Relaxed surfaces of CTi2Mg2 (P-3m1)

Miller indices refer to the conventional cell with roughly a = 3.1 Å, c = 9.9 Å. A slab's termination, or an adsorbate's site, needn't be the most stable one. Unless it was free, the lattice is the bulk crystal's, which may come from another functional.

A (01-12) slab (6 C, 12 Mg and 12 Ti atoms), relaxed in r2SCAN:
30
Lattice="3.1076 0 0 0 11.3447 0 0 0 27.0656" pbc="T T F"
Mg 1.554 2.747 7.446
Ti 0 8.698 7.545
Mg 1.554 5.92 7.632
C 1.554 10.037 7.58
Ti 0 0.092 7.94
Mg 0 4.059 9.784
Ti 1.554 9.883 9.758
C 0 11.312 10.025
Mg 0 7.218 10.107
Ti 1.554 1.368 10.226
Ti 0 11.208 12.11
Mg 1.554 5.341 12.166
C 1.554 1.27 12.351
Mg 1.554 8.537 12.534
Ti 0 2.684 12.604
Ti 1.554 1.146 14.461
Mg 0 6.639 14.532
C 0 2.56 14.715
Mg 0 9.834 14.899
Ti 1.554 3.967 14.956
Ti 0 2.462 16.839
C 1.554 3.863 17.041
Mg 1.554 7.957 16.958
Ti 0 5.292 17.308
Mg 1.554 11.117 17.281
Ti 1.554 3.739 19.126
Mg 0 9.256 19.434
C 0 5.138 19.486
Ti 1.554 6.477 19.52
Mg 0 1.084 19.62

A (01-11) slab (6 C, 12 Mg and 12 Ti atoms), relaxed in r2SCAN:
30
Lattice="3.1076 0 0 -1.5538 10.3428 0 0 0 29.2526" pbc="T T F"
Mg 1.554 6.397 7.344
Ti 0 9.067 7.734
C 0 0.018 8.074
Ti 1.554 1.288 8.767
Mg 0 4 8.837
Mg 0 7.015 9.958
Ti 1.554 9.684 10.158
C 1.554 0.671 10.754
Ti 0 1.985 11.278
Mg 1.554 4.686 11.496
Mg 1.554 7.727 12.577
Ti 1.554 0.083 12.76
C 0 1.395 13.325
Ti 1.554 2.712 13.9
Mg 0 5.402 14.09
Mg 0 8.442 15.163
Ti 0 0.789 15.352
C 1.554 2.106 15.927
Ti 0 3.419 16.493
Mg 1.554 6.118 16.676
Mg 1.554 9.158 17.756
Ti 1.554 1.517 17.975
C 0 2.831 18.499
Ti 1.554 4.16 19.094
Mg 0 6.829 19.295
Mg 0 9.844 20.416
Ti 0 2.213 20.486
C 1.554 3.483 21.178
Ti 0 4.777 21.519
Mg 1.554 7.447 21.908

A (10-11) slab (6 C, 12 Mg and 12 Ti atoms), relaxed in r2SCAN:
30
Lattice="3.1076 0 0 1.5538 10.3428 0 0 0 30.0061" pbc="T T F"
Ti 3.108 8.011 7.621
Mg 3.108 5.165 8.418
C 1.554 9 8.452
Mg 1.554 2.452 8.66
Ti 3.107 9.81 9.666
Ti 1.554 7.395 9.945
Mg 1.554 4.483 11.065
C 3.108 8.267 11.121
Mg 3.108 1.685 11.205
Ti 1.554 9.105 12.252
Ti 3.108 6.718 12.538
Mg 3.108 3.764 13.637
C 1.554 7.553 13.702
Mg 1.554 0.973 13.792
Ti 3.108 8.386 14.869
Ti 1.554 5.997 15.137
Mg 1.554 3.068 16.214
C 3.108 6.829 16.305
Mg 3.108 0.276 16.369
Ti 1.554 7.664 17.468
Ti 3.108 5.278 17.754
Mg 3.108 2.356 18.801
C 1.554 6.116 18.885
Mg 3.108 9.9 18.941
Ti 3.108 6.988 20.062
Ti 1.554 4.573 20.34
Mg 1.554 1.588 21.346
C 3.108 5.383 21.554
Mg 1.554 9.218 21.588
Ti 1.554 6.371 22.385

A (01-13) slab (6 C, 12 Mg and 12 Ti atoms), relaxed in r2SCAN:
30
Lattice="3.1076 0 0 -1.5538 12.842 0 0 0 26.9767" pbc="T T F"
Mg 0 3.894 7.395
C 1.554 12.814 8.231
Ti 1.554 1.41 8.319
Ti 0 11.493 8.439
Mg 1.554 8.804 9.041
Mg 1.554 5.666 9.435
Ti 0 3.092 10.347
Ti 0 0.224 10.401
C 1.554 1.675 10.396
Mg 0 10.525 11.248
Mg 0 7.351 11.482
Ti 1.554 4.816 12.432
Ti 1.554 1.945 12.465
C 0 3.374 12.451
Mg 1.554 12.257 13.39
Mg 1.554 9.045 13.587
Ti 0 3.644 14.545
C 1.554 5.086 14.526
Ti 0 6.515 14.512
Mg 1.553 1.109 15.494
Mg 0 10.777 15.729
Ti 1.554 5.369 16.63
C 0 6.785 16.581
Ti 1.553 8.236 16.575
Mg 0 2.794 17.542
Mg 1.554 12.498 17.936
Ti 0 9.81 18.538
Ti 0 7.05 18.658
C 1.553 8.488 18.746
Mg 1.553 4.566 19.582

A (01-13) slab (12 C, 24 Mg and 24 Ti atoms), relaxed in r2SCAN:
60
Lattice="3.1076 0 0 0 25.684 0 0 0 27.2654" pbc="T T F"
C 0 0.494 7.451
Ti 1.554 24.817 7.543
Ti 1.554 1.914 7.728
Mg 0 21.942 7.951
Mg 0 18.434 8.284
Mg 1.554 5.382 8.37
Mg 1.554 8.627 8.421
C 0 14.328 9.213
Ti 1.554 15.778 9.232
Ti 1.554 13.014 9.508
Ti 0 0.454 9.631
C 1.554 1.888 9.787
Ti 0 3.296 9.84
Mg 1.554 23.523 10.227
Mg 1.554 20.258 10.296
Mg 0 10.408 10.396
Mg 0 7.119 10.674
Ti 0 17.553 11.178
C 1.554 16.136 11.28
Ti 0 14.679 11.366
Ti 1.554 2.013 11.867
C 0 3.437 11.931
Ti 1.554 4.862 11.922
Mg 1.554 12.214 12.43
Mg 0 21.934 12.497
Mg 0 25.118 12.529
Mg 1.554 8.922 12.756
Ti 1.554 16.465 13.333
C 0 17.894 13.259
Ti 1.554 19.328 13.253
Ti 0 6.529 13.933
Ti 0 3.666 14.013
C 1.554 5.101 14.006
Mg 0 14.072 14.51
Mg 1.554 23.56 14.736
Mg 1.554 1.06 14.768
Mg 0 10.78 14.836
Ti 0 18.132 15.343
C 1.554 19.557 15.334
Ti 0 20.981 15.399
Ti 1.554 8.315 15.899
C 0 6.858 15.985
Ti 1.554 5.441 16.087
Mg 1.554 15.875 16.592
Mg 1.554 12.586 16.869
Mg 0 2.737 16.969
Mg 0 25.155 17.039
Ti 1.554 19.699 17.425
C 0 21.106 17.478
Ti 1.554 22.54 17.634
Ti 0 9.98 17.757
Ti 0 7.216 18.033
C 1.554 8.666 18.052
Mg 0 14.367 18.845
Mg 0 17.612 18.895
Mg 1.554 4.56 18.981
Mg 1.554 1.052 19.314
Ti 0 21.08 19.538
Ti 0 23.861 19.722
C 1.554 22.5 19.815

A (11-23) slab (8 C, 16 Mg and 16 Ti atoms), relaxed in r2SCAN:
40
Lattice="5.3826 0 0 2.6913 11.0209 0 0 0 25.5001" pbc="T T F"
Ti 6.446 7.349 7.525
Mg 1.865 4.434 7.755
C 2.693 8.335 7.929
Mg 1.029 1.468 8.058
Ti 4.289 9.398 8.433
Ti 3.582 6.697 8.841
Mg 4.552 3.787 9.029
C 5.382 7.806 9.199
Mg 3.646 0.724 9.28
Ti 7.206 8.782 9.791
Ti 6.273 6.11 10.162
Mg 1.865 3.134 10.534
C 2.697 7.095 10.692
Mg 0.919 0.065 10.792
Ti 4.496 8.122 11.125
Ti 3.598 5.423 11.563
Mg 4.521 2.443 11.877
C 5.381 6.427 12.061
Mg 6.276 10.431 12.185
Ti 7.17 7.434 12.535
Ti 6.286 4.749 12.965
Mg 1.798 1.753 13.316
C 2.692 5.757 13.439
Mg 3.553 9.74 13.623
Ti 4.476 6.76 13.937
Ti 3.578 4.062 14.375
Mg 4.464 1.098 14.708
C 5.377 5.089 14.808
Mg 6.209 9.05 14.966
Ti 1.801 6.074 15.339
Ti 0.868 3.401 15.71
Mg 1.737 0.438 16.22
C 2.692 4.378 16.301
Mg 3.522 8.397 16.471
Ti 4.491 5.486 16.659
Ti 3.785 2.786 17.067
Mg 7.045 10.715 17.443
C 5.381 3.848 17.571
Mg 6.208 7.749 17.745
Ti 1.628 4.834 17.975

A (20-23) slab (18 C, 36 Mg and 36 Ti atoms), relaxed in r2SCAN:
90
Lattice="6.2152 0 0 1.5538 21.5432 0 0 0 25.933" pbc="T T F"
Ti 3.108 7.442 7.593
Ti 6.214 7.443 7.594
C 4.662 19.454 7.668
Mg 1.534 1.744 7.913
Mg 4.675 1.743 7.914
Mg 3.106 4.495 8.029
Mg 6.213 4.499 8.033
C 1.554 8.325 8.536
C 4.661 8.321 8.539
Ti 3.118 20.216 8.612
Ti 6.204 20.218 8.617
Ti 4.662 17.821 8.749
Ti 1.554 17.871 8.75
Mg 3.109 12.083 9.182
Mg 6.212 12.083 9.182
Mg 1.554 14.837 9.33
Mg 4.661 14.795 9.342
Ti 1.553 6.537 9.803
Ti 4.662 6.534 9.808
Ti 3.108 8.971 9.847
Ti 6.214 8.971 9.847
C 3.111 18.565 9.901
C 6.212 18.565 9.902
Mg 3.105 0.694 10.379
Mg 6.214 0.703 10.376
Mg 1.55 3.49 10.565
Mg 4.664 3.484 10.563
C 3.107 7.249 11.085
C 6.215 7.251 11.086
Ti 3.094 16.827 11.117
Ti 6.229 16.827 11.116
Ti 4.661 19.224 11.194
Ti 1.554 19.257 11.152
Mg 1.554 11.008 11.611
Mg 4.661 11.004 11.614
Mg 3.105 13.789 11.855
Mg 6.218 13.789 11.855
Ti 3.105 5.536 12.296
Ti 6.217 5.539 12.298
Ti 1.554 7.95 12.304
Ti 4.661 7.943 12.31
C 1.555 17.519 12.388
C 4.661 17.505 12.39
Mg 3.108 21.263 12.894
Mg 6.214 21.264 12.882
Mg 3.107 2.478 13.039
Mg 6.216 2.478 13.051
C 1.554 6.236 13.543
C 4.661 6.223 13.545
Ti 1.555 15.798 13.623
Ti 4.661 15.792 13.629
Ti 3.11 18.206 13.637
Ti 6.213 18.203 13.635
Mg 3.11 9.952 14.078
Mg 6.213 9.953 14.078
Mg 1.554 12.737 14.319
Mg 4.662 12.733 14.322
Ti 1.554 4.517 14.739
Ti 4.661 4.484 14.781
Ti 3.122 6.914 14.816
Ti 6.201 6.915 14.817
C 3.108 16.493 14.848
C 6.216 16.491 14.847
Mg 1.551 20.257 15.37
Mg 4.665 20.251 15.368
Mg 1.556 1.504 15.554
Mg 4.663 1.495 15.557
C 3.105 5.176 16.032
C 6.218 5.177 16.031
Ti 3.107 14.771 16.086
Ti 6.216 14.771 16.086
Ti 1.554 17.208 16.125
Ti 4.662 17.204 16.13
Mg 1.554 8.947 16.591
Mg 4.661 8.904 16.603
Mg 3.106 11.658 16.751
Mg 6.218 11.659 16.751
Ti 1.554 5.921 17.184
Ti 4.662 5.871 17.183
Ti 3.097 3.526 17.321
Ti 6.227 3.524 17.316
C 1.554 15.421 17.394
C 4.662 15.417 17.397
Mg 3.109 19.247 17.904
Mg 6.217 19.242 17.9
Mg 3.128 0.454 18.02
Mg 6.202 0.455 18.019
C 1.553 4.287 18.265
Ti 3.107 16.299 18.34
Ti 6.216 16.299 18.339

A (10-13) slab (12 C, 24 Mg and 24 Ti atoms), relaxed in r2SCAN:
60
Lattice="6.2152 0 0 1.5538 12.842 0 0 0 27.2571" pbc="T T F"
C 1.554 12.649 7.575
Mg 1.555 7.658 8.033
Mg 4.661 7.721 8.02
Ti 1.554 10.782 8.158
Ti 4.662 10.826 8.181
Ti 1.535 0.287 8.702
Ti 4.681 0.286 8.705
Mg 1.569 3.491 8.919
Mg 4.647 3.478 8.923
C 3.105 11.184 9.475
C 6.218 11.183 9.476
Mg 3.111 5.998 9.993
Mg 6.211 5.992 9.982
Ti 3.122 9.169 10.147
Ti 6.201 9.168 10.145
Ti 1.554 11.45 10.902
Ti 4.661 11.494 10.874
Mg 3.107 1.741 10.992
Mg 6.217 1.726 10.995
C 1.554 9.461 11.553
C 4.661 9.473 11.557
Mg 1.558 4.331 12.045
Mg 4.657 4.329 12.042
Ti 1.556 7.462 12.225
Ti 4.66 7.466 12.224
Ti 3.105 9.769 12.949
Ti 6.218 9.766 12.949
Mg 1.554 0.052 13.149
Mg 4.662 0.053 13.141
C 3.109 7.769 13.63
C 6.214 7.763 13.627
Mg 3.107 2.637 14.116
Mg 6.215 2.638 14.109
Ti 3.105 5.766 14.308
Ti 6.218 5.763 14.308
Ti 1.552 8.07 15.032
Ti 4.663 8.066 15.033
Mg 1.549 11.201 15.212
Mg 4.666 11.202 15.215
C 1.554 6.071 15.704
C 4.662 6.059 15.7
Mg 4.662 0.949 16.265
Mg 1.552 0.964 16.262
Ti 4.662 4.038 16.383
Ti 1.553 4.082 16.355
Ti 3.122 6.364 17.112
Ti 6.201 6.363 17.11
Mg 3.111 9.54 17.276
Mg 6.211 9.533 17.264
C 3.104 4.349 17.781
C 6.218 4.348 17.782
Mg 1.539 12.041 18.338
Mg 4.676 12.054 18.334
Ti 3.088 2.404 18.552
Ti 6.234 2.403 18.555
Ti 1.553 4.75 19.099
Ti 4.661 4.706 19.076
Mg 4.662 7.811 19.237
Mg 1.553 7.874 19.224
C 1.554 2.883 19.682

A (12-33) slab (11 C, 22 Mg and 22 Ti atoms), relaxed in r2SCAN:
55
Lattice="8.222 0 0 -0.5873 10.4423 0 0 0 25.2705" pbc="T T F"
Mg 0.516 3.906 7.399
C 5.198 0.379 7.877
Ti 6.867 1.444 7.864
Ti 3.033 9.613 7.995
Mg 1.11 7.023 8.142
Mg 5.886 4.255 8.28
C 2.377 0.557 8.739
Ti 4.087 1.785 8.854
Ti 0.118 9.847 8.851
Mg 6.388 7.305 9.047
Mg 2.896 4.611 9.253
C 7.637 0.822 9.662
Ti 1.18 2.033 9.711
Ti 5.241 10.127 9.778
Mg 3.506 7.575 10.124
Mg -0.045 4.891 10.268
C 4.693 1.174 10.746
Ti 6.463 2.316 10.664
Ti 2.344 10.422 10.743
Mg 0.559 7.917 11.106
Mg 5.268 5.165 11.22
Ti -0.009 0.306 11.648
C 1.75 1.483 11.665
Ti 3.506 2.64 11.655
Mg 5.879 8.202 12.073
Mg 2.326 5.497 12.182
C 7.047 1.784 12.635
Ti 0.579 2.949 12.605
Ti 5.294 0.618 12.665
Mg 2.959 8.512 13.088
Mg 7.629 5.807 13.198
Ti 2.366 0.927 13.616
C 4.123 2.084 13.605
Ti 5.882 3.261 13.622
Mg 0.017 8.844 14.051
Mg 4.726 6.093 14.165
C 1.18 2.394 14.525
Ti 2.941 3.588 14.528
Ti 7.632 1.251 14.606
Mg 5.331 9.118 15.002
Mg 1.779 6.435 15.146
Ti 0.044 3.882 15.493
Ti 4.693 1.534 15.559
C 6.458 2.745 15.609
Mg 2.39 9.399 16.017
Mg 7.12 6.705 16.223
Ti 1.786 1.782 16.416
Ti 5.167 4.162 16.419
C 3.496 3.01 16.532
Mg 7.622 9.755 16.99
Mg 4.175 6.987 17.129
Ti 2.253 4.397 17.276
Ti 7.228 2.123 17.406
C 0.675 3.189 17.394
Mg 4.77 10.104 17.872

A (10-12) slab (12 C, 24 Mg and 24 Ti atoms), relaxed in r2SCAN:
60
Lattice="6.2152 0 0 0 11.3447 0 0 0 28.9145" pbc="T T F"
C 0 11.256 7.637
Mg 1.57 3.71 8.33
Mg 4.646 3.71 8.33
Ti 0 9.517 8.535
Ti 3.108 9.569 8.54
Ti 1.54 0.571 8.66
Ti 4.675 0.571 8.66
Mg 0 6.428 8.801
Mg 3.108 6.476 8.799
C 1.552 10.135 9.761
C 4.664 10.135 9.761
Mg 0 2.38 10.656
Mg 3.108 2.39 10.657
Ti 1.568 8.268 10.772
Ti 4.647 8.268 10.772
Ti 0 10.64 11.126
Ti 3.108 10.68 11.09
Mg 1.559 5.144 11.166
Mg 4.656 5.144 11.166
C 0 8.798 12.109
C 3.108 8.815 12.112
Mg 1.551 1.124 13.049
Mg 4.664 1.124 13.049
Ti 0 6.963 13.131
Ti 3.108 6.971 13.13
Ti 1.551 9.359 13.422
Ti 4.664 9.359 13.422
Mg 0 3.855 13.511
Mg 3.108 3.856 13.52
C 1.554 7.514 14.457
C 4.661 7.514 14.457
Mg 0 11.173 15.403
Mg 3.108 11.172 15.394
Ti 1.551 5.669 15.493
Ti 4.664 5.669 15.493
Ti 0 8.065 15.784
Ti 3.108 8.058 15.784
Mg 1.551 2.56 15.866
Mg 4.664 2.56 15.866
C 0 6.23 16.805
C 3.108 6.213 16.803
Mg 1.559 9.884 17.749
Mg 4.656 9.884 17.749
Ti 3.108 4.348 17.825
Ti 0 4.388 17.789
Ti 1.568 6.761 18.142
Ti 4.647 6.761 18.142
Mg 0 1.304 18.259
Mg 3.108 1.293 18.258
C 1.552 4.893 19.153
C 4.664 4.893 19.153
Mg 0 8.6 20.114
Mg 3.108 8.552 20.116
Ti 1.54 3.113 20.254
Ti 4.675 3.113 20.254
Ti 0 5.511 20.38
Ti 3.108 5.459 20.374
Mg 1.57 11.318 20.584
Mg 4.646 11.318 20.584
C 0 3.772 21.277

A (13-43) slab (15 C, 30 Mg and 30 Ti atoms), relaxed in r2SCAN:
75
Lattice="10.4588 0 0 -2.3084 10.9643 0 0 0 25.3795" pbc="T T F"
Mg 6.065 2.609 7.427
Ti 9.013 1.407 7.58
C 0.074 0.131 7.693
Mg 2.021 8.381 7.78
Ti -0.847 9.704 7.898
Mg 5.592 5.59 8.143
C -0.43 2.997 8.309
Ti 8.479 4.332 8.26
Mg 3.955 0.392 8.408
Ti 1.105 1.59 8.693
Mg 5.132 8.597 8.836
Ti 8.017 7.316 8.921
C -0.95 5.931 8.994
Mg 3.512 3.417 9.158
Ti 0.584 4.522 9.342
Mg 6.915 0.569 9.577
Ti 7.51 10.452 9.586
C -1.428 8.949 9.71
Mg 3.042 6.392 9.895
Ti 0.119 7.504 9.993
Ti 9.355 2.412 10.303
Mg 6.47 3.568 10.373
C 0.453 0.989 10.572
Mg 2.562 9.362 10.674
Ti -0.341 10.491 10.729
Ti 8.889 5.397 10.994
Mg 6.026 6.557 11.083
C -0.017 3.966 11.269
Mg 4.395 1.378 11.368
Ti 1.516 2.543 11.477
Ti 8.451 8.394 11.683
Mg 5.562 9.532 11.796
C -0.474 6.951 11.943
Mg 3.96 4.379 12.1
Ti 1.05 5.517 12.169
Ti 10.326 0.413 12.488
Mg 7.41 1.526 12.542
C -0.923 9.935 12.69
Mg 3.511 7.379 12.838
Ti 0.595 8.492 12.892
Ti -0.589 3.388 13.21
Mg 6.961 4.526 13.28
C 0.936 1.954 13.436
Mg 3.05 10.337 13.583
Ti 2.469 0.511 13.696
Ti -1.054 6.362 13.903
Mg 6.525 7.527 14.012
C 0.479 4.939 14.11
Mg 4.894 2.348 14.296
Ti 2.032 3.508 14.385
Ti -1.506 9.378 14.651
Mg 6.05 10.507 14.705
C 0.009 7.916 14.808
Mg 4.451 5.337 15.007
Ti 1.566 6.493 15.077
Ti 0.343 1.401 15.386
Mg 7.878 2.513 15.484
C -0.419 10.92 15.67
Mg 4.006 8.337 15.802
Ti 1.102 9.417 15.793
Ti -0.123 4.383 16.037
Mg 7.408 5.488 16.221
C 1.411 2.974 16.386
Mg 5.789 0.309 16.543
Ti 2.904 1.589 16.458
Ti -0.643 7.316 16.686
Mg 6.966 8.513 16.972
Ti 2.441 4.574 17.119
C 0.892 5.908 17.07
Mg 5.329 3.315 17.237
Ti -1 10.165 17.481
Mg 8.9 0.524 17.599
C 0.388 8.774 17.686
Ti 1.907 7.499 17.799
Mg 4.856 6.296 17.953
